Relaxed point defects in MgPb2Se3 (P-3m1)

Each is one defect in a periodic cell, named by the atoms that it adds and removes. Nearby atoms may have rearranged, and its site needn't be the most stable one. Unless it was free, the lattice is the bulk crystal's, which may come from another functional.

Se in place of one Pb atom (Mg9Pb17Se28, charge +2), relaxed in r2SCAN+rVV10:
54
Lattice="-12.4947 0 0 -6.2473 -10.8207 0 -6.2473 3.6069 10.4114" pbc="T T T"
Mg -14.4 -3.745 0.128
Mg -10.585 -3.747 0.129
Mg -6.248 -3.63 0.077
Se -10.34 -1.289 1.257
Se -2.152 -1.286 1.252
Se -6.241 -8.459 1.421
Se -8.357 -4.77 1.368
Se -4.128 -4.773 1.364
Se -6.243 -1.175 1.413
Se -14.605 -8.399 1.487
Se -10.369 -8.395 1.49
Se -12.494 -4.812 1.64
Pb -16.63 -9.609 3.293
Pb -8.352 -9.61 3.303
Pb -6.251 -5.997 3.345
Pb -12.496 -2.409 3.282
Pb -8.327 -2.368 3.31
Pb -4.168 -2.371 3.308
Pb -12.49 -9.627 3.385
Pb -14.677 -6.038 3.49
Pb -10.311 -6.039 3.486
Se -6.25 -3.615 5.146
Se -20.728 -7.297 5.232
Se -16.764 -7.305 5.236
Se -12.493 -7.185 5.212
Se -14.532 -3.542 5.167
Se -10.462 -3.533 5.169
Se -16.64 0.008 5.198
Se -8.345 0.01 5.202
Se -12.491 0.234 5.522
Pb -20.781 -4.881 7.03
Pb -16.705 -4.88 7.033
Pb -18.737 -1.243 7.012
Pb -16.672 2.386 7.042
Pb -8.308 2.388 7.043
Pb -12.494 -4.808 7.094
Pb -14.641 -1.315 7.097
Pb -10.338 -1.314 7.107
Se -12.489 2.032 7.163
Se -14.297 1.394 8.757
Se -10.696 1.396 8.761
Se -22.892 -5.965 8.938
Se -14.601 -5.961 8.94
Se -18.748 -5.949 8.938
Se -18.744 1.179 8.942
Se -20.779 -2.379 9.01
Se -16.704 -2.378 9.008
Se -12.498 -2.352 8.974
Mg -12.494 -7.22 10.358
Mg -20.782 -7.104 10.397
Mg -16.702 -7.1 10.4
Mg -18.736 -3.679 10.378
Mg -14.566 -3.599 10.407
Mg -10.421 -3.602 10.407

Se in place of one Pb atom (Mg9Pb17Se28, charge +1, atomic moments summing to 0.7 μB), relaxed in r2SCAN+rVV10:
54
Lattice="-12.4947 0 0 -6.2473 -10.8207 0 -6.2473 3.6069 10.4114" pbc="T T T"
Mg -14.55 -10.688 0.01
Mg -10.439 -10.689 0.01
Mg -12.489 -7.18 0.021
Mg -6.246 -3.646 0.067
Mg -14.378 -3.77 0.158
Mg -10.603 -3.767 0.16
Se -10.354 -1.295 1.291
Se -2.133 -1.296 1.288
Se -6.241 -8.446 1.402
Se -8.345 -4.768 1.381
Se -4.137 -4.771 1.375
Se -6.24 -1.181 1.413
Se -14.624 -8.387 1.471
Se -10.359 -8.386 1.469
Se -12.492 -4.967 1.565
Pb -16.679 -9.613 3.342
Pb -12.493 -9.595 3.32
Pb -8.306 -9.619 3.339
Pb -8.333 -2.363 3.324
Pb -4.163 -2.367 3.32
Pb -6.248 -6.023 3.383
Pb -12.493 -2.392 3.367
Pb -14.684 -6.062 3.483
Pb -10.301 -6.064 3.486
Se -12.493 -0.104 5.091
Se -12.494 -7.198 5.222
Se -14.581 -3.578 5.196
Se -10.412 -3.577 5.192
Se -6.249 -3.618 5.159
Se -8.316 0.019 5.184
Se -4.179 0.015 5.179
Se -20.719 -7.314 5.266
Se -16.769 -7.315 5.272
Pb -18.74 -1.245 7.03
Pb -14.572 -1.235 6.992
Pb -10.41 -1.238 7
Pb -16.666 2.375 7.041
Pb -8.316 2.374 7.042
Pb -20.762 -4.885 7.072
Pb -16.72 -4.882 7.071
Pb -12.495 -4.796 7.082
Se -12.491 2.118 7.31
Se -14.281 1.439 8.784
Se -10.71 1.428 8.779
Se -22.908 -5.978 8.937
Se -14.586 -5.976 8.939
Se -20.853 -2.336 8.948
Se -16.632 -2.33 8.95
Se -12.499 -2.342 8.951
Se -18.745 1.173 8.96
Se -18.748 -5.801 9.056
Mg -14.566 -3.586 10.391
Mg -10.422 -3.588 10.391
Mg -6.246 3.591 10.382

Mg in place of one Se atom (Mg10Pb18Se26, charge +2), relaxed in r2SCAN+rVV10:
54
Lattice="-12.4947 0 0 -6.2473 -10.8207 0 -6.2473 3.6069 10.4114" pbc="T T T"
Mg -12.496 -7.2 0.03
Mg -14.545 -3.62 0
Mg -10.443 -3.618 0.002
Mg -6.248 -3.568 0.082
Mg -8.33 -0.009 0.101
Mg -4.172 -0.01 0.101
Mg -6.248 -8.4 0.454
Se -12.495 -4.837 1.437
Se -14.549 -8.396 1.503
Se -10.434 -8.398 1.504
Se -8.384 -4.782 1.481
Se -4.106 -4.784 1.49
Se -10.429 -1.289 1.513
Se -2.061 -1.282 1.521
Se -6.249 -1.221 1.543
Pb -6.248 -6.196 3.17
Pb -16.849 -9.516 3.283
Pb -8.122 -9.51 3.265
Pb -12.49 -9.568 3.418
Pb -14.568 -5.979 3.422
Pb -10.423 -5.978 3.418
Pb -12.496 -2.432 3.422
Pb -8.356 -2.408 3.392
Pb -4.136 -2.406 3.379
Se -20.779 -7.231 5.161
Se -16.706 -7.229 5.16
Se -18.744 -3.782 5.22
Se -12.494 0.017 5.191
Se -16.556 0.078 5.225
Se -8.43 0.076 5.226
Se -12.493 -7.209 5.274
Se -14.611 -3.597 5.313
Se -10.384 -3.601 5.316
Pb -6.237 -1.269 6.784
Pb -16.612 2.391 7.047
Pb -20.795 -4.876 7.069
Pb -16.695 -4.87 7.066
Pb -12.496 -4.824 7.129
Pb -14.565 -1.184 7.061
Pb -10.422 -1.185 7.062
Pb -12.493 2.393 7.118
Pb -8.37 2.385 7.051
Se -20.721 -2.323 8.83
Se -16.773 -2.317 8.841
Se -18.747 1.073 8.82
Se -18.747 -5.999 9.049
Se -14.587 1.243 9.021
Se -10.409 1.239 9.029
Se -23.079 -5.926 9.33
Se -14.414 -5.921 9.334
Se -12.493 -2.539 9.311
Mg -18.74 3.066 10.35
Mg -22.433 -3.336 10.368
Mg -15.05 -3.334 10.368

Mg in place of one Se atom (Mg10Pb18Se26, charge +4), loosely relaxed in r2SCAN+rVV10:
54
Lattice="-12.4947 0 0 -6.2473 -10.8207 0 -6.2473 3.6069 10.4114" pbc="T T T"
Mg -16.181 -6.948 0.037
Mg -8.814 -6.94 0.034
Mg -12.476 -0.552 0.042
Mg -12.496 -7.208 0.069
Mg -14.566 -3.612 0.065
Mg -10.418 -3.613 0.063
Mg -6.249 -3.541 0.125
Mg -8.294 -0.03 0.117
Mg -4.203 -0.025 0.116
Se -14.568 -8.43 1.544
Se -10.416 -8.427 1.544
Se -12.49 -4.832 1.489
Se -8.359 -4.803 1.53
Se -4.125 -4.805 1.531
Se -6.244 -1.213 1.53
Se -2.051 -1.23 1.544
Se -10.422 -1.24 1.55
Pb -4.134 -2.396 3.34
Pb -12.494 -9.592 3.372
Pb -14.592 -6.003 3.374
Pb -10.399 -6.001 3.378
Pb -12.494 -2.392 3.394
Pb -8.354 -2.398 3.353
Pb -20.738 -9.579 3.48
Pb -16.755 -9.57 3.481
Pb -18.74 -6.039 3.479
Se -12.497 -7.263 5.245
Se -18.733 -3.745 5.18
Se -16.479 0.069 5.191
Se -8.514 0.079 5.192
Se -20.824 -7.213 5.286
Se -16.654 -7.211 5.293
Se -14.637 -3.596 5.256
Se -10.353 -3.592 5.263
Se -12.498 -0.026 5.308
Pb -12.492 -4.823 6.515
Pb -6.255 -1.18 6.911
Pb -20.798 -4.863 7.139
Pb -16.685 -4.858 7.142
Pb -14.548 -1.212 7.137
Pb -10.442 -1.206 7.139
Pb -16.607 2.391 7.12
Pb -8.379 2.391 7.127
Pb -12.493 2.385 7.177
Se -20.699 -2.311 8.891
Se -16.798 -2.306 8.893
Se -18.743 1.058 8.898
Se -18.748 -5.988 9.076
Se -14.592 1.216 9.057
Se -10.406 1.219 9.067
Se -22.906 -6.006 9.244
Se -14.599 -5.997 9.234
Se -12.495 -2.395 9.303
Mg -12.501 -4.813 9.363

Mg in place of one Se atom (Mg10Pb18Se26, charge -2), relaxed in r2SCAN+rVV10:
54
Lattice="-12.4947 0 0 -6.2473 -10.8207 0 -6.2473 3.6069 10.4114" pbc="T T T"
Mg -14.528 -10.79 0.004
Mg -10.433 -10.811 0
Mg -16.526 -7.233 0.014
Mg -12.5 -7.24 0.009
Mg -8.463 -7.224 0.004
Mg -10.456 -3.653 -0.001
Mg -14.561 -3.633 0.001
Mg -6.237 -3.59 0.04
Se -6.243 -8.427 1.362
Se -12.515 -4.932 1.398
Se -10.398 -1.253 1.376
Se -2.076 -1.237 1.403
Se -14.553 -8.481 1.472
Se -10.448 -8.462 1.463
Se -8.325 -4.854 1.454
Se -4.161 -4.861 1.452
Se -6.241 -1.232 1.468
Pb -20.619 -9.55 3.311
Pb -16.895 -9.64 3.273
Pb -10.462 -5.98 3.327
Pb -12.497 -9.616 3.381
Pb -14.561 -5.984 3.36
Pb -6.243 -5.977 3.392
Pb -12.423 -2.303 3.395
Pb -8.368 -2.346 3.377
Pb -4.094 -2.344 3.377
Se -16.652 -7.197 5.224
Se -12.496 -7.242 5.245
Se -8.372 -7.173 5.205
Se -10.374 -3.665 5.207
Se -14.577 -3.634 5.193
Se -6.244 -3.597 5.169
Se -16.596 -0.014 5.21
Mg -12.512 -0.039 5.217
Se -8.389 -0.01 5.22
Pb -12.497 -4.855 7.021
Pb -18.743 -1.226 7.048
Pb -16.623 2.331 7.041
Pb -12.56 2.284 6.977
Pb -8.396 2.329 7.041
Pb -20.779 -4.853 7.081
Pb -16.671 -4.851 7.051
Pb -10.61 -1.287 7.127
Pb -14.378 -1.216 7.188
Se -18.747 1.21 8.947
Se -22.908 -5.987 8.964
Se -14.581 -5.978 8.965
Se -18.724 -5.929 9.006
Se -20.792 -2.386 8.957
Se -16.689 -2.365 8.959
Se -14.584 1.223 9.026
Se -10.421 1.21 9.002
Se -12.496 -2.422 9.062
Mg -6.256 3.575 10.373

Mg in place of one Se atom (Mg10Pb18Se26, charge -4), relaxed in r2SCAN+rVV10:
54
Lattice="-12.4947 0 0 -6.2473 -10.8207 0 -6.2473 3.6069 10.4114" pbc="T T T"
Mg -12.501 -7.257 0.007
Mg -16.64 -7.229 0.015
Mg -8.346 -7.227 0.015
Mg -14.566 -3.647 0.009
Mg -10.421 -3.645 0.012
Mg -12.495 0.006 0.025
Se -14.553 -8.459 1.404
Se -10.445 -8.461 1.392
Se -6.249 -8.424 1.396
Se -12.486 -4.928 1.416
Se -10.386 -1.256 1.375
Se -2.105 -1.251 1.375
Se -6.246 -1.239 1.429
Se -8.28 -4.841 1.492
Se -4.198 -4.841 1.483
Pb -12.495 -9.569 3.274
Pb -14.557 -6.009 3.314
Pb -10.429 -6.015 3.309
Pb -6.245 -6.039 3.403
Pb -8.376 -2.335 3.373
Pb -4.128 -2.339 3.372
Pb -12.495 -2.228 3.375
Pb -14.39 1.133 3.547
Pb -10.614 1.132 3.589
Se -12.493 -7.221 5.234
Se -16.572 -7.124 5.25
Se -8.397 -7.134 5.249
Se -14.626 -3.671 5.169
Se -10.375 -3.679 5.158
Se -6.249 -3.614 5.176
Mg -12.515 -0.116 5.216
Se -8.196 -0.01 5.232
Se -4.289 -0.011 5.223
Pb -12.478 2.159 6.842
Pb -10.525 -1.122 6.93
Pb -12.497 -4.779 7.008
Pb -14.467 -1.131 6.962
Pb -16.62 2.336 7.05
Pb -20.811 -4.813 7.098
Pb -16.672 -4.811 7.099
Pb -8.355 2.34 7.057
Pb -18.74 -1.263 7.155
Se -22.942 -5.996 8.939
Se -14.556 -5.997 8.942
Se -18.754 -5.957 8.963
Se -20.801 -2.396 9.042
Se -16.684 -2.397 9.049
Se -12.5 -2.42 9.018
Se -18.745 1.217 8.983
Se -14.606 1.205 9.024
Se -10.394 1.207 9.02
Mg -20.803 -7.189 10.396
Mg -16.689 -7.191 10.39
Mg -12.493 -0.019 10.385

Mg in place of one Se atom (Mg10Pb18Se26, charge -1, atomic moments summing to 0.4 μB), loosely relaxed in r2SCAN+rVV10:
54
Lattice="-12.4947 0 0 -6.2473 -10.8207 0 -6.2473 3.6069 10.4114" pbc="T T T"
Mg -14.536 -10.796 0.012
Mg -10.442 -10.808 0.006
Mg -16.52 -7.226 0.01
Mg -12.498 -7.23 0.004
Mg -8.469 -7.226 0.003
Mg -6.243 -3.606 0.067
Se -6.243 -8.418 1.347
Se -8.35 -4.857 1.447
Se -10.408 -1.23 1.388
Se -2.074 -1.223 1.394
Se -14.518 -8.452 1.463
Se -10.479 -8.447 1.45
Se -4.136 -4.859 1.451
Se -12.495 -4.836 1.459
Se -6.242 -1.233 1.47
Pb -16.865 -9.616 3.214
Pb -8.131 -9.589 3.226
Pb -12.473 -2.314 3.32
Pb -12.496 -9.625 3.408
Pb -14.577 -5.99 3.39
Pb -10.426 -5.996 3.376
Pb -6.248 -5.988 3.362
Pb -8.373 -2.354 3.377
Pb -4.111 -2.348 3.382
Se -20.813 -7.218 5.211
Se -16.685 -7.235 5.208
Se -14.552 -3.606 5.208
Se -10.423 -3.623 5.202
Se -6.243 -3.605 5.164
Se -16.559 -0.009 5.212
Mg -12.503 -0.023 5.211
Se -8.427 -0.014 5.211
Se -12.498 -7.237 5.254
Pb -16.662 -4.852 7.026
Pb -20.811 -4.844 7.038
Pb -18.743 -1.218 7.014
Pb -16.614 2.336 7.041
Pb -8.385 2.329 7.034
Pb -12.492 -4.85 7.054
Pb -12.515 2.289 7.081
Pb -10.614 -1.254 7.196
Pb -14.379 -1.233 7.219
Se -18.747 1.212 8.947
Se -22.886 -5.984 8.97
Se -18.743 -6.011 8.956
Se -14.605 -5.983 8.967
Se -20.759 -2.399 8.966
Se -16.723 -2.395 8.959
Se -14.581 1.208 9.029
Se -10.422 1.2 9.02
Se -12.498 -2.427 9.076
Mg -12.498 -7.232 10.35
Mg -20.798 -0.034 10.408
Mg -16.699 -0.043 10.405

Mg in place of one Se atom (Mg10Pb18Se26, charge -3, atomic moments summing to 0.4 μB), relaxed in r2SCAN+rVV10:
54
Lattice="-12.4947 0 0 -6.2473 -10.8207 0 -6.2473 3.6069 10.4114" pbc="T T T"
Mg -12.502 -7.25 0.01
Mg -16.585 -7.232 0.017
Mg -8.401 -7.227 0.013
Mg -14.564 -3.642 0.004
Mg -10.433 -3.648 0.005
Mg -6.242 -3.606 0.007
Se -14.554 -8.466 1.437
Se -10.444 -8.461 1.426
Se -6.245 -8.429 1.381
Se -12.498 -4.934 1.412
Se -10.392 -1.258 1.374
Se -6.243 -1.235 1.446
Se -2.091 -1.248 1.383
Se -8.3 -4.847 1.472
Se -4.18 -4.848 1.468
Pb -12.497 -9.597 3.329
Pb -14.558 -6.001 3.331
Pb -10.444 -6.003 3.312
Pb -20.616 -9.624 3.424
Pb -6.244 -6.002 3.403
Pb -12.465 -2.257 3.388
Pb -8.372 -2.336 3.376
Pb -4.111 -2.337 3.375
Pb -10.646 1.158 3.431
Se -16.612 -7.16 5.243
Se -12.493 -7.23 5.237
Se -8.379 -7.157 5.235
Se -14.604 -3.657 5.181
Se -10.376 -3.672 5.177
Se -6.246 -3.606 5.171
Mg -12.518 -0.068 5.223
Se -8.287 -0.01 5.227
Se -4.204 -0.012 5.22
Pb -12.512 2.237 6.924
Pb -12.496 -4.824 7.008
Pb -10.584 -1.216 7.033
Pb -16.622 2.331 7.043
Pb -8.372 2.332 7.047
Pb -20.798 -4.829 7.089
Pb -16.671 -4.828 7.076
Pb -18.742 -1.24 7.099
Pb -14.413 -1.193 7.077
Se -22.925 -5.991 8.95
Se -14.566 -5.987 8.951
Se -18.743 -5.942 8.982
Se -20.802 -2.388 8.998
Se -16.684 -2.38 9.003
Se -12.495 -2.419 9.04
Se -18.745 1.211 8.968
Se -14.589 1.217 9.017
Se -10.41 1.213 9.008
Mg -20.793 -7.185 10.406
Mg -16.684 -7.195 10.402
Mg -6.249 3.595 10.403

Pb in place of one Se atom (Mg9Pb19Se26, charge -2), loosely relaxed in r2SCAN+rVV10:
54
Lattice="-12.4947 0 0 -6.2473 -10.8207 0 -6.2473 3.6069 10.4114" pbc="T T T"
Mg -10.412 -3.624 -0.001
Mg -12.485 0.002 0.012
Se -14.542 -8.432 1.397
Se -10.437 -8.426 1.396
Se -6.238 -8.429 1.417
Se -12.485 -4.887 1.404
Se -8.304 -4.832 1.45
Se -4.172 -4.835 1.443
Se -10.393 -1.232 1.41
Se -6.242 -1.234 1.432
Se -2.084 -1.231 1.409
Pb -12.495 -9.579 3.302
Pb -14.561 -5.997 3.314
Pb -10.422 -5.994 3.319
Pb -16.697 -9.615 3.401
Pb -8.287 -9.614 3.39
Pb -6.244 -6.01 3.373
Pb -8.346 -2.363 3.362
Pb -4.146 -2.366 3.354
Pb -12.492 -2.345 3.379
Se -16.618 -7.171 5.208
Se -12.489 -7.217 5.204
Se -8.362 -7.171 5.204
Se -14.612 -3.66 5.196
Se -10.371 -3.655 5.196
Se -6.245 -3.612 5.196
Pb -12.491 -0.003 5.206
Se -8.265 -0.004 5.204
Se -4.224 -0.005 5.198
Pb -12.489 -4.817 7.027
Pb -14.534 -1.218 7.011
Pb -10.45 -1.21 7.009
Pb -12.489 2.337 7.019
Pb -16.633 2.356 7.037
Pb -8.339 2.36 7.046
Pb -20.808 -4.835 7.082
Pb -16.67 -4.834 7.086
Pb -18.737 -1.251 7.103
Se -22.924 -5.998 8.951
Se -14.563 -5.995 8.957
Se -18.743 -5.947 8.993
Se -20.797 -2.4 9.002
Se -16.691 -2.398 9.009
Se -12.494 -2.403 8.983
Se -18.741 1.224 8.969
Se -14.589 1.225 8.99
Se -10.4 1.224 8.989
Mg -20.819 -7.202 10.4
Mg -16.666 -7.199 10.402
Mg -22.893 -3.615 10.405
Mg -18.743 -3.614 10.405
Mg -14.582 -3.609 10.41
Mg -20.812 -0.021 10.409
Mg -12.497 -0.006 10.39

One Mg vacancy (Mg23Pb48Se72, charge -2), relaxed in r2SCAN+rVV10:
143
Lattice="6.2473 10.8207 -10.4114 6.2473 10.8207 10.4114 12.4947 -7.2138 -10.4114" pbc="T T T"
Pb 16.705 4.787 -17.578
Se 14.587 3.607 -15.635
Se 12.493 7.212 -15.616
Se 16.662 7.202 -15.637
Pb 14.581 -1.201 -13.785
Pb 12.504 2.396 -13.781
Pb 16.663 2.401 -13.795
Pb 14.589 5.999 -13.787
Pb 18.741 6 -13.795
Pb 16.666 9.605 -13.781
Pb 20.818 9.606 -13.786
Se 14.585 1.214 -11.862
Se 12.508 4.807 -11.863
Se 16.665 4.809 -11.857
Se 10.428 8.411 -11.863
Se 14.587 8.409 -11.862
Se 18.737 8.409 -11.863
Se 12.498 -2.389 -11.847
Se 20.814 12.018 -11.846
Mg 12.499 0.013 -10.409
Mg 10.424 3.596 -10.408
Mg 14.583 3.603 -10.409
Mg 8.333 7.207 -10.41
Mg 12.515 7.2 -10.412
Mg 16.663 7.208 -10.409
Mg 20.815 7.2 -10.411
Mg 10.415 10.817 -10.408
Mg 14.589 10.812 -10.408
Mg 18.729 10.808 -10.408
Mg 22.898 10.809 -10.411
Se 10.391 -1.183 -8.974
Se 14.589 -1.182 -8.976
Se 8.327 2.397 -8.964
Se 12.498 2.399 -8.962
Se 16.658 2.399 -8.961
Se 10.443 5.995 -8.995
Se 14.592 5.995 -8.963
Se 18.738 6.004 -8.962
Se 12.519 9.589 -8.995
Se 16.658 9.608 -8.961
Se 20.804 9.589 -8.974
Se 14.578 13.219 -8.963
Se 18.71 13.222 -8.974
Se 12.49 -4.657 -8.918
Se 8.428 9.555 -8.947
Se 22.771 13.145 -8.92
Pb 6.253 8.468 -7.176
Pb 8.291 11.997 -7.172
Pb 8.328 -2.402 -7.057
Pb 12.5 -2.41 -7.111
Pb 10.418 1.21 -7.055
Pb 8.334 4.82 -7.061
Pb 10.406 8.421 -7.118
Pb 12.49 12.016 -7.06
Pb 16.658 12.016 -7.055
Pb 20.83 12.022 -7.107
Pb 18.738 15.631 -7.056
Pb 14.585 1.213 -7.025
Pb 12.508 4.827 -7.028
Pb 16.663 4.808 -7.021
Pb 14.57 8.395 -7.028
Pb 18.738 8.406 -7.024
Se 6.289 3.631 -5.256
Se 12.495 14.377 -5.255
Se 8.331 0.003 -5.206
Se 12.493 0.047 -5.155
Se 16.662 0.01 -5.188
Se 10.416 3.616 -5.206
Se 14.599 3.603 -5.183
Se 4.172 7.222 -5.222
Se 8.315 7.232 -5.228
Se 12.494 7.212 -5.205
Se 16.672 7.192 -5.182
Se 20.815 7.202 -5.188
Se 6.246 10.82 -5.24
Se 10.387 10.821 -5.227
Se 14.571 10.808 -5.205
Se 18.697 10.793 -5.153
Se 8.325 14.415 -5.221
Se 16.655 14.421 -5.204
Pb 6.248 -1.206 -3.352
Pb 8.329 2.409 -3.355
Pb 6.248 6.018 -3.385
Pb 10.417 6.029 -3.382
Pb 8.324 9.616 -3.388
Pb 12.479 9.597 -3.382
Pb 10.402 13.212 -3.385
Pb 14.569 13.213 -3.355
Pb 16.658 16.826 -3.352
Pb 4.158 2.403 -3.303
Pb 12.497 2.408 -3.35
Pb 14.581 6.003 -3.292
Pb 16.653 9.604 -3.349
Pb 12.487 16.834 -3.299
Pb 16.695 2.427 -3.239
Pb 18.733 5.957 -3.234
Se 2.216 1.28 -1.49
Se 16.559 4.869 -1.463
Se 12.497 19.082 -1.492
Se 6.277 1.203 -1.436
Se 10.409 1.205 -1.447
Se 4.183 4.835 -1.436
Se 8.329 4.817 -1.448
Se 12.467 4.835 -1.415
Se 6.249 8.42 -1.448
Se 10.394 8.429 -1.447
Se 14.543 8.428 -1.415
Se 8.329 12.025 -1.449
Se 12.489 12.024 -1.448
Se 16.659 12.026 -1.446
Se 10.398 15.606 -1.433
Se 14.595 15.606 -1.435
Mg 2.089 3.616 0.001
Mg 6.258 3.617 -0.002
Mg 10.398 3.613 -0.001
Mg 14.571 3.608 -0.001
Mg 4.172 7.225 0.001
Mg 8.324 7.217 0
Mg 12.471 7.225 0.003
Mg 16.653 7.215 -0.001
Mg 6.246 10.819 0.001
Mg 10.403 10.82 -0.001
Mg 14.562 10.827 -0.001
Mg 12.487 14.411 -0.001
Se 4.173 2.407 1.436
Se 8.322 9.615 1.447
Se 12.489 16.813 1.437
Se 6.249 6.015 1.453
Se 10.399 6.016 1.453
Se 14.558 6.013 1.453
Se 12.478 9.617 1.454
Se 10.402 13.21 1.453
Pb 4.169 4.818 3.376
Pb 8.321 4.82 3.371
Pb 6.246 8.424 3.385
Pb 10.397 8.426 3.378
Pb 8.324 12.024 3.385
Pb 12.482 12.028 3.371
Pb 10.406 15.625 3.376
Se 8.325 7.222 5.227
Se 6.247 10.818 5.242
Se 10.401 10.817 5.226
Pb 8.283 9.637 7.168
